Relaxed structures: Fm-3m LiBr(110) on Cc Ga2Se3(010)

2 cells of LiBr(110) on 1 of Ga2Se3(010), with [1-12] along [001]; the film is strained by +1.0% and −0.4% in the plane and +0.1% along its normal. The learned potential PET-MAD placed the film on the substrate, for up to three pairs of terminations. DFT then relaxed up to 6 Å on each side of the interface, with the rest of the substrate held and the rest of the film rigid, and the same atoms of each slab alone.

The interface (20 Br, 16 Ga, 20 Li and 24 Se atoms), relaxed in r2SCAN+rVV10:
80
Lattice="6.6577 0 0 -2.1419 6.3271 0 0 0 56" pbc="T T F"
Se 2.2 5.337 7.578
Se 0.116 2.292 7.731
Ga 6.29 0.073 8.186
Se 3.291 2.235 9.563
Ga 1.281 6.078 9.647
Ga 5.602 2.98 9.667
Se -1.085 5.409 9.852
Ga 2.27 3.164 11.59
Se 0.042 2.112 11.68
Se 2.345 5.493 11.662
Se 3.365 2.11 13.524
Se -0.95 5.497 13.544
Ga 5.58 3.166 13.588
Se 2.21 5.426 15.406
Ga 4.553 6.135 15.481
Se -0.048 2.263 15.628
Ga 2.296 2.971 15.553
Ga 3.322 0.002 17.446
Se 3.45 2.333 17.49
Se -1.035 5.274 17.51
Ga 6.651 0.002 19.42
Se 0.121 2.333 19.376
Se 2.294 5.274 19.356
Se 3.281 2.263 21.238
Ga 5.624 2.971 21.313
Ga 1.225 6.135 21.385
Se -1.119 5.426 21.46
Se 0.036 2.11 23.342
Ga 2.251 3.166 23.278
Se 2.379 5.497 23.322
Se 3.372 2.102 25.192
Se -0.959 5.505 25.182
Ga -1.069 3.178 25.253
Se 2.275 5.386 27.006
Ga 2.256 2.95 27.192
Ga -2.028 6.121 27.175
Se -0.073 2.262 27.297
Ga 1.125 6.177 28.942
Se 3.38 2.217 29.141
Se -1.092 5.42 29.244
Br 2.14 5.482 31.072
Li 1.665 1.012 31.179
Li 4.341 3.877 31.164
Br -0.281 2.434 31.28
Li 5.322 0.928 33.052
Br 3.062 2.391 33.057
Li 0.792 3.912 33.06
Br -1.324 5.58 33.075
Br 2 5.563 34.941
Li 1.948 0.814 34.977
Br -0.266 2.406 35.045
Li 4.185 3.996 34.977
Li 5.267 0.82 36.907
Br 3.067 2.402 36.907
Li 0.867 3.984 36.907
Br -1.333 5.566 36.907
Li 1.938 0.82 38.832
Br -0.262 2.402 38.832
Li 4.196 3.984 38.832
Br 1.996 5.566 38.832
Li 5.267 0.82 40.757
Br 3.067 2.402 40.757
Li 0.867 3.984 40.757
Br -1.333 5.566 40.757
Li 1.938 0.82 42.682
Br -0.262 2.402 42.682
Li 4.196 3.984 42.682
Br 1.996 5.566 42.682
Li 5.268 0.829 44.501
Li 0.868 3.993 44.501
Br 3.068 2.4 44.586
Br -1.332 5.563 44.586
Br -0.254 2.407 46.476
Br 2.004 5.571 46.476
Li 1.948 0.836 46.708
Li 4.206 3.999 46.708
Li 5.268 0.832 48.086
Li 0.869 3.995 48.086
Br 3.075 2.413 48.467
Br -1.325 5.576 48.467

The strained slab of Fm-3m LiBr(110) alone (20 Br and 20 Li atoms), relaxed in r2SCAN+rVV10:
40
Lattice="6.6577 0 0 -2.1419 6.3271 0 0 0 30.72" pbc="T T F"
Br -0.258 2.396 6.689
Br 2 5.56 6.689
Li 1.937 0.818 7.067
Li 4.195 3.982 7.067
Li 5.264 0.822 8.449
Li 0.865 3.985 8.449
Br 3.065 2.399 8.681
Br -1.335 5.563 8.681
Li 1.935 0.821 10.647
Br -0.266 2.396 10.566
Li 4.193 3.985 10.647
Br 1.991 5.56 10.566
Li 5.263 0.814 12.471
Br 3.064 2.396 12.471
Li 0.864 3.978 12.471
Br -1.336 5.559 12.471
Li 1.935 0.814 14.396
Br -0.265 2.396 14.396
Li 4.192 3.978 14.396
Br 1.993 5.559 14.396
Li 5.263 0.814 16.321
Br 3.064 2.396 16.321
Li 0.864 3.978 16.321
Br -1.336 5.559 16.321
Li 1.935 0.814 18.247
Br -0.265 2.396 18.247
Li 4.192 3.978 18.247
Br 1.993 5.559 18.247
Li 5.265 0.823 20.065
Br 3.064 2.393 20.15
Li 0.865 3.986 20.065
Br -1.335 5.557 20.15
Br -0.258 2.401 22.04
Br 2 5.564 22.04
Li 1.945 0.829 22.272
Li 4.203 3.993 22.272
Li 5.265 0.825 23.65
Li 0.865 3.989 23.65
Br 3.071 2.406 24.031
Br -1.328 5.57 24.031
